Relaxed structures from a DFT study of an N vacancy near the interface of Si3N4 on the polar faces of Al0.25Ga0.75N

They can include metastable forms and reference structures, such as a clean host or a free molecule. Learned potentials proposed many of the starting structures, and made any amorphous part.

A periodic cell (Al40Ga110H42N291Si100, charge -1), relaxed in HSE06:
583
Lattice="11.0371 11.4701 0 -11.9201 11.4701 0 -0.3003 -0.2072 23.7841" pbc="T T T"
H -3.967 10.178 0.03
H 7.42 10.273 0.017
N -1.241 1.188 0.437
N 0.035 6.643 0.52
N -1.668 12.659 0.475
N -0.387 18.115 0.531
N -2.325 4.411 0.666
N -2.722 15.881 0.69
N 0.66 3.538 0.785
N 2.147 8.906 0.841
N -0.881 9.678 0.837
N -7.098 11.029 0.795
N 4.325 11.066 0.771
N -4.81 13.393 0.779
N 6.572 13.44 0.793
N 3.399 14.181 0.835
N 0.324 15.001 0.841
N -5.832 16.406 0.828
N 5.644 16.489 0.766
N 1.723 20.383 0.847
N -1.274 21.193 0.833
N -3.156 7.358 0.93
N -6.202 8.02 0.932
N 5.284 8.026 0.921
N -3.582 18.825 0.935
N 3.126 5.857 0.975
N -3.93 10.369 1.02
N 7.522 10.409 1.009
N 1.228 11.884 0.966
N -10.084 11.987 1.034
N 2.668 17.281 0.969
Ga 2.619 4.065 1.136
Ga 8.33 13.963 1.227
Al 0.482 1.699 1.321
Ga -1.326 7.86 1.337
Al -2.178 10.97 1.344
Al 9.301 10.979 1.319
Ga -3.116 13.965 1.262
Ga -1.745 19.356 1.332
Ga -0.541 4.886 1.382
Ga -3.648 5.566 1.446
Ga 1.789 7.059 1.361
Al 0.87 10.188 1.429
Al -10.531 10.268 1.425
Ga -5.308 11.698 1.39
Ga 6.13 11.725 1.4
Ga 2.952 12.356 1.445
Al -0.001 13.149 1.356
Ga -6.275 14.411 1.432
Ga 5.263 14.648 1.391
Ga -0.953 16.357 1.4
Ga 1.363 18.539 1.371
Al 4.803 6.237 1.46
Ga 7.022 8.619 1.547
Ga -7.537 9.321 1.508
Ga 3.931 9.307 1.489
Ga -8.284 12.506 1.495
Ga 2.15 15.568 1.461
Ga -4.089 17.01 1.461
Al 4.333 17.732 1.465
Ga -4.467 8.61 1.571
N 0.377 1.751 3.247
N -2.666 2.51 3.239
N 2.63 4.01 3.237
N 9.258 10.94 3.235
N -0.498 4.847 3.295
N -1.359 7.839 3.298
N 0.89 10.07 3.335
N -2.21 10.936 3.257
N -0.05 13.225 3.276
N -3.081 13.983 3.272
N -0.929 16.321 3.314
N -1.788 19.323 3.292
N 0.457 21.556 3.326
N -3.637 5.538 3.37
N -6.633 6.32 3.384
N 4.865 6.316 3.375
N 1.745 7.106 3.357
N -7.548 9.31 3.435
N 3.923 9.31 3.416
N -5.341 11.654 3.362
N 6.112 11.664 3.356
N 3.081 12.419 3.389
N -6.184 14.772 3.411
N 5.24 14.783 3.352
N 2.156 15.523 3.409
N -4.056 17.019 3.383
N 1.314 18.588 3.373
N -4.505 8.6 3.474
N 6.975 8.61 3.455
N -8.374 12.412 3.46
Al 3.064 5.788 3.822
Ga -1.348 1.248 3.928
Ga 0.866 3.52 3.886
Ga -2.251 4.277 3.941
Ga -0.901 9.639 3.939
Ga -10.19 11.931 3.887
Ga 1.273 11.911 3.918
Ga -4.876 13.461 3.941
Ga 6.58 13.473 3.913
Al 2.617 17.3 3.921
Ga -1.334 21.127 3.922
Ga -0.013 6.6 3.983
Ga -3.124 7.329 3.985
Al -6.24 8.069 4.027
Al 5.241 8.063 4.009
Al 2.166 8.839 3.991
Ga -3.988 10.424 3.978
Ga 7.484 10.431 3.962
Ga -7.081 11.132 4.047
Ga 4.374 11.131 4.027
Ga -1.785 12.711 3.955
Ga -7.971 14.234 3.963
Ga 3.483 14.221 3.988
Ga 0.384 14.992 3.966
Ga -2.69 15.755 3.961
Al -5.793 16.509 3.974
Al 5.665 16.516 3.977
Ga -0.451 18.085 3.992
Ga -3.559 18.812 3.976
Al 1.726 20.331 3.998
N 3.013 5.824 5.793
N -1.362 1.226 5.885
N 0.804 3.544 5.87
N -2.21 4.292 5.894
N -5.355 5.034 5.863
N -0.015 6.552 5.934
N -3.123 7.35 5.921
N -6.266 8.119 5.906
N 5.212 8.122 5.89
N 2.186 8.842 5.893
N -9.294 8.85 5.902
N -0.92 9.642 5.89
N -4.028 10.444 5.933
N 7.443 10.451 5.917
N -10.207 11.931 5.883
N 1.274 11.924 5.894
N -1.796 12.691 5.908
N -4.9 13.411 5.92
N 6.563 13.421 5.892
N -8.004 14.227 5.923
N 3.471 14.216 5.931
N 0.352 15.011 5.924
N -2.645 15.766 5.913
N -5.787 16.512 5.866
N 2.573 17.31 5.851
N -0.454 18.028 5.945
N -3.561 18.83 5.915
N -1.362 21.121 5.878
N -7.076 11.118 6.003
N 4.389 11.122 5.981
Ga 0.41 1.743 6.529
Ga -2.699 2.491 6.502
Ga 2.588 4.047 6.499
Al -0.471 4.79 6.497
Ga -3.586 5.548 6.495
Ga -6.689 6.312 6.517
Ga 4.781 6.306 6.488
Al 1.746 7.075 6.463
Ga -1.344 7.864 6.533
Ga -4.482 8.636 6.509
Ga 6.994 8.639 6.497
Al -7.564 9.36 6.527
Al 3.914 9.356 6.515
Ga 0.855 10.136 6.545
Ga -10.626 10.152 6.539
Ga -2.244 10.909 6.549
Ga 9.233 10.916 6.533
Al -5.345 11.673 6.544
Al 6.126 11.677 6.524
Ga -8.444 12.436 6.538
Ga -3.135 13.963 6.52
Ga -6.229 14.722 6.517
Ga 5.245 14.72 6.529
Ga 2.145 15.518 6.521
Al -0.918 16.27 6.526
Ga -4.027 17.027 6.497
Al 1.298 18.564 6.491
Ga -1.787 19.346 6.531
Ga 3.032 12.427 6.559
Ga -0.033 13.203 6.561
N -2.712 2.497 8.447
N -0.474 4.782 8.401
N -3.641 5.547 8.433
N 1.74 7.086 8.363
N 6.956 8.622 8.444
N -7.545 9.323 8.419
N 3.933 9.324 8.407
N -5.366 11.679 8.448
N 6.107 11.682 8.431
N -0.915 16.258 8.423
N -4.079 17.022 8.435
N 1.296 18.562 8.383
N 0.428 1.701 8.511
N 2.621 4.005 8.468
N -6.642 6.309 8.478
N 4.833 6.309 8.46
N -1.361 7.904 8.475
N -4.521 8.621 8.455
N -10.621 10.188 8.517
N 0.859 10.184 8.52
N -2.253 10.908 8.502
N 9.223 10.911 8.489
N -8.483 12.468 8.514
N 2.995 12.466 8.524
N -0.01 13.166 8.533
N -3.147 13.968 8.464
N -6.274 14.748 8.485
N 5.201 14.748 8.489
N 2.182 15.474 8.484
N -1.802 19.379 8.475
Ga -2.265 4.305 9.017
Al -5.362 5.027 9.05
Ga -0.024 6.593 9.013
Ga -3.154 7.353 9.014
Al -6.246 8.084 9.029
Al 5.232 8.081 9.016
Ga -2.709 15.778 9.028
Al -5.805 16.499 9.038
Ga -0.469 18.072 9.026
Ga -3.596 18.827 9.012
Ga -1.377 1.233 9.095
Ga 0.855 3.512 9.117
Ga 3.032 5.808 9.079
Ga 2.165 8.846 9.098
Ga -9.316 8.856 9.107
Ga -4.039 10.402 9.091
Ga 7.438 10.404 9.077
Ga -7.158 11.132 9.058
Ga 4.322 11.127 9.057
Ga -1.819 12.7 9.112
Ga -4.928 13.466 9.09
Ga 6.55 13.463 9.086
Al -8.011 14.225 9.087
Al 3.467 14.224 9.1
Ga 0.414 14.983 9.131
Ga 2.589 17.282 9.092
Ga -0.906 9.686 9.19
Al -10.19 11.924 9.15
Al 1.289 11.917 9.165
Ga -1.349 21.163 9.185
N -2.279 4.311 10.944
N -5.348 4.997 10.945
N -0.016 6.636 10.941
N -3.135 7.379 10.923
N -6.266 8.081 10.918
N 5.212 8.079 10.908
N -5.79 16.468 10.937
N -3.575 18.849 10.922
N -1.407 1.293 11.043
N 2.965 5.838 11.029
N 7.433 10.406 11.044
N -7.21 11.044 11.002
N 4.269 11.041 10.999
N -8.015 14.235 10.993
N 3.465 14.233 11.002
N -2.72 15.78 10.953
N 2.525 17.31 11.04
N -0.458 18.11 10.951
N 0.822 3.495 11.117
N -9.301 8.804 11.077
N 2.178 8.8 11.071
N -4.045 10.407 11.055
N -10.23 11.921 11.078
N 1.251 11.917 11.089
N -1.846 12.761 11.057
N -4.879 13.448 11.065
N 6.599 13.446 11.059
N 0.382 14.965 11.128
N -0.917 9.75 11.211
N -1.361 21.223 11.208
Ga -0.508 4.861 11.52
Ga 4.783 6.265 11.549
Ga -0.949 16.333 11.527
Al 0.357 1.706 11.634
Al -2.69 2.576 11.567
Ga -3.615 5.617 11.574
Ga -6.693 6.268 11.559
Ga -1.38 7.895 11.6
Ga -4.497 8.592 11.565
Ga 6.982 8.59 11.559
Al -7.553 9.263 11.598
Al 3.926 9.257 11.591
Ga -5.454 11.636 11.595
Ga 6.026 11.633 11.589
Al -0.082 13.175 11.646
Al -3.131 14.046 11.576
Ga -6.25 14.698 11.622
Ga 5.231 14.696 11.628
Ga -4.058 17.086 11.574
Ga -1.822 19.369 11.602
Al 1.668 7.067 11.671
Ga 9.132 11.025 11.745
Ga -8.443 12.436 11.694
Ga 3.039 12.432 11.699
Al 1.227 18.541 11.678
Ga 2.604 4.054 11.774
Ga -2.345 11.023 11.757
Ga 2.164 15.526 11.782
Ga -10.535 10.119 11.86
Ga 0.944 10.112 11.863
H 0.239 1.508 13.214
H -0.196 12.98 13.225
H -8.219 12.594 13.279
H 3.273 12.591 13.284
N -2.548 2.946 13.373
N -0.694 5.2 13.448
N 4.998 6.097 13.449
N 6.962 8.269 13.447
N -5.834 11.498 13.428
N 5.645 11.492 13.421
N -2.981 14.414 13.382
N -3.412 5.771 13.49
N -6.477 6.103 13.46
N 1.373 7.157 13.544
N -1.506 7.814 13.493
N -4.518 8.277 13.453
N 4.041 8.683 13.548
N -1.131 16.668 13.453
N -3.852 17.233 13.49
N -1.946 19.28 13.495
N -7.437 8.688 13.554
N 0.935 18.63 13.551
N 2.931 4.282 13.656
N -6.363 14.611 13.733
N 5.118 14.61 13.734
N 2.495 15.754 13.662
N -9.916 9.838 13.814
N 1.559 9.833 13.816
N -2.912 11.476 13.815
N 8.565 11.476 13.802
H -0.031 4.537 13.875
Si -2.339 4.566 13.92
H -7.229 9.621 13.943
H 4.249 9.615 13.938
Si -2.776 16.033 13.926
H -0.469 16.004 13.881
Si -3.102 7.413 14.007
Si -6.008 7.617 14.045
Si 5.47 7.608 14.035
H -5.395 14.869 13.951
H 6.087 14.864 13.953
Si -3.543 18.875 14.003
Si -0.234 6.842 14.113
Si -0.672 18.309 14.116
Si -7.39 16.122 14.216
Si 4.095 16.125 14.22
H 0.437 2.652 14.301
Si 2.366 8.346 14.312
H -0.002 14.123 14.311
Si 1.925 19.823 14.315
H -2.174 10.985 14.369
H 9.307 10.988 14.355
Si 5.154 12.821 14.449
Si -4.536 11.201 14.497
Si 6.944 11.194 14.488
Si -6.322 12.829 14.456
Si -3.09 13.199 14.569
Si 8.385 13.198 14.557
N 0.537 3.393 15.004
N 0.1 14.863 15.015
Si 2.155 3.913 15.124
Si -10.595 10.608 15.11
Si 0.882 10.604 15.112
N 6.808 12.861 15.147
Si 1.718 15.383 15.128
N -4.669 12.869 15.153
N -10.407 12.279 15.384
N 1.072 12.276 15.382
N -0.82 10.657 15.533
N -1.263 22.125 15.517
N -2.297 4.315 15.585
N -2.73 15.786 15.593
N 5.661 7.654 15.747
N -3.042 7.868 15.713
N -8.574 14.224 15.709
N 2.911 14.22 15.707
N -3.483 19.318 15.71
N -1.392 1.842 15.751
N -5.815 7.672 15.757
N -4.91 10.198 15.802
N 6.569 10.179 15.786
N 4.201 11.948 15.764
N -7.276 11.959 15.769
N -1.83 13.311 15.767
N -0.415 6.796 15.864
N -7.248 16.315 15.947
N -0.853 18.255 15.867
Si -0.881 3.462 16.016
N 2.786 8.046 16.003
N -8.692 8.058 16.008
Si -1.319 14.932 16.03
N 4.24 16.313 15.952
Si -0.114 0.811 16.128
Si -0.551 12.283 16.138
Si -8.911 12.663 16.147
Si 2.568 12.658 16.142
H -2.461 5.106 16.192
H -2.9 16.574 16.201
N 1.915 5.26 16.254
Si -4.47 8.605 16.299
Si 7.007 8.585 16.285
N 1.484 16.731 16.258
Si -1.701 7.592 16.747
Si 4.35 7.93 16.747
N -10.224 10.024 16.749
N 1.262 10.021 16.749
Si -2.143 19.046 16.747
Si -7.131 7.947 16.752
Si -6.237 10.887 16.787
Si 5.244 10.869 16.772
Si -7.414 14.827 16.849
Si 4.07 14.822 16.844
H 5.945 13.526 16.924
Si 0.457 5.756 17.006
H -5.534 13.536 16.96
Si 0.026 17.224 17.01
Si 3.409 5.403 17.059
Si 2.978 16.875 17.062
Si -0.84 21.671 17.141
Si -0.387 10.205 17.153
Si 2.486 9.16 17.446
N -7.268 9.594 17.384
N 4.217 9.579 17.372
N -0.449 4.228 17.456
Si -8.998 9.172 17.453
N -0.876 15.688 17.473
N -6.265 13.849 17.601
N 5.223 13.835 17.579
H -4.708 6.077 17.692
H -5.14 17.512 17.705
N -0.186 0.316 17.844
N -1.211 8.925 17.788
N -9.322 12.836 17.796
N 2.132 12.834 17.787
N -1.652 20.384 17.779
N -2.117 6.447 17.941
N -0.605 11.791 17.862
N -2.549 17.896 17.944
N 4.026 6.708 17.956
N -4.436 8.789 18.015
N 7.037 8.758 18
N 6.365 11.593 18.027
N 3.588 18.188 17.956
N 3.469 4.018 18.063
N -5.14 11.609 18.058
N 3.032 15.483 18.062
H -9.828 12.081 18.23
H 1.58 12.095 18.193
N 0.562 6.754 18.439
H 8.247 13.637 18.445
N 0.133 18.225 18.439
Si -3.591 6.02 18.649
H -3.241 13.627 18.623
Si -4.155 10.384 18.739
Si 7.321 10.352 18.72
Si -4.018 17.459 18.659
Si -9.265 14.214 18.807
Si 2.211 14.207 18.799
N -1.892 2.22 18.915
Si -1.468 3.903 18.885
Si -1.89 15.369 18.911
Si -6.076 12.777 19.047
Si 5.431 12.756 19.012
N -2.292 13.688 18.977
N -3.17 4.452 19.19
Si -0.954 6.526 19.229
N 2.081 8.847 19.181
N -9.401 8.859 19.189
Si 9.847 12.161 19.231
N -3.599 15.901 19.22
Si -1.38 17.988 19.229
N 8.927 10.666 19.32
Si -1.579 12.164 19.277
N -2.538 10.69 19.351
Si -1.409 9.31 19.486
Si -1.849 20.771 19.478
Si 6.463 8.117 19.569
Si -5.027 8.154 19.583
Si 4.236 6.27 19.684
Si 3.799 17.772 19.682
N 1.239 3.04 19.773
Si 1.566 7.267 19.784
N 4.513 11.408 19.811
N 0.84 14.509 19.827
Si 1.13 18.75 19.788
N -0.601 4.985 19.919
N -7.002 11.471 19.877
N -1.013 16.455 19.933
N -8.167 13.803 20.035
N 3.351 13.765 19.981
N 4.942 16.39 20.03
N 2.519 5.86 20.119
N -4.027 6.884 20.1
N 4.858 7.922 20.124
N -6.63 7.952 20.137
N -6.543 16.378 20.069
N 2.09 17.344 20.123
N -4.452 18.332 20.104
N -1.627 7.79 20.171
N 6.602 9.747 20.162
N -4.887 9.786 20.176
N 5.925 13.969 20.222
N -2.057 19.249 20.165
Si -4.415 4.074 20.288
N -9.838 11.808 20.339
N -5.566 13.968 20.253
Si -4.858 15.537 20.325
N -0.057 9.898 20.429
Si -9.799 10.088 20.422
Si 1.69 10.066 20.419
N 1.674 11.793 20.357
N -0.509 21.367 20.43
Si 1.071 4.655 20.451
Si 0.66 16.137 20.467
Si 4.75 9.734 20.65
Si 4.421 14.847 20.615
Si -6.743 9.8 20.675
Si 3.306 12.202 20.658
Si -8.23 12.251 20.748
Si -7.068 14.841 20.69
Si 1.025 1.6 20.837
N -0.584 0.933 20.928
H -0.409 10.713 20.945
Si 0.667 13.076 20.907
H -0.875 22.189 20.923
N -0.947 12.408 20.995
Si -2.835 7.395 21.323
H 0.115 8.228 21.342
Si -3.254 18.845 21.323
H -0.322 19.701 21.347
N 0.657 7.367 21.389
N 0.227 18.844 21.395
N -8.383 9.945 21.533
N 3.109 9.891 21.516
Si -4.27 10.131 21.777
Si 7.221 10.086 21.76
N -4.182 4.349 22.026
N 7.881 11.739 22.013
N -3.557 11.762 22.051
N -4.586 15.785 22.061
N 0.709 4.821 22.162
N -1.978 6.044 22.211
N 8.17 8.746 22.172
N -3.34 8.763 22.174
N 5.5 10.137 22.246
N 0.318 16.305 22.181
N -2.39 17.503 22.217
Si -1.719 1.249 22.342
N 1.475 2.257 22.332
N -1.476 3.032 22.332
N -5.992 10.218 22.253
H 7.077 12.287 22.334
N 3.607 12.407 22.334
N -7.44 15.1 22.343
N 4.036 15.116 22.27
H -6.076 6.147 22.409
Si -2.107 12.721 22.393
N 1.211 13.767 22.396
N -1.812 14.503 22.393
H 5.475 6.105 22.479
Si -0.206 6.244 22.486
H -4.33 12.295 22.469
N -8.024 12.473 22.456
Si -0.623 17.716 22.495
Si -2.576 4.415 22.678
Si -2.972 15.871 22.701
Si 4.034 10.822 22.805
Si -7.471 10.889 22.846
Si 5.284 16.23 22.796
Si 0.244 3.338 22.851
Si 2.964 13.878 22.9
Si -0.081 14.825 22.901
Si -6.173 16.173 22.869
Si -8.74 14.014 23.016
H -9.535 8.699 23.612
H 1.912 8.69 23.605
H -1.225 9.467 23.599
H -1.612 20.973 23.595
H -3.52 7.311 23.707
H -6.472 7.876 23.698
H 5.012 7.86 23.686
H -3.946 18.759 23.709
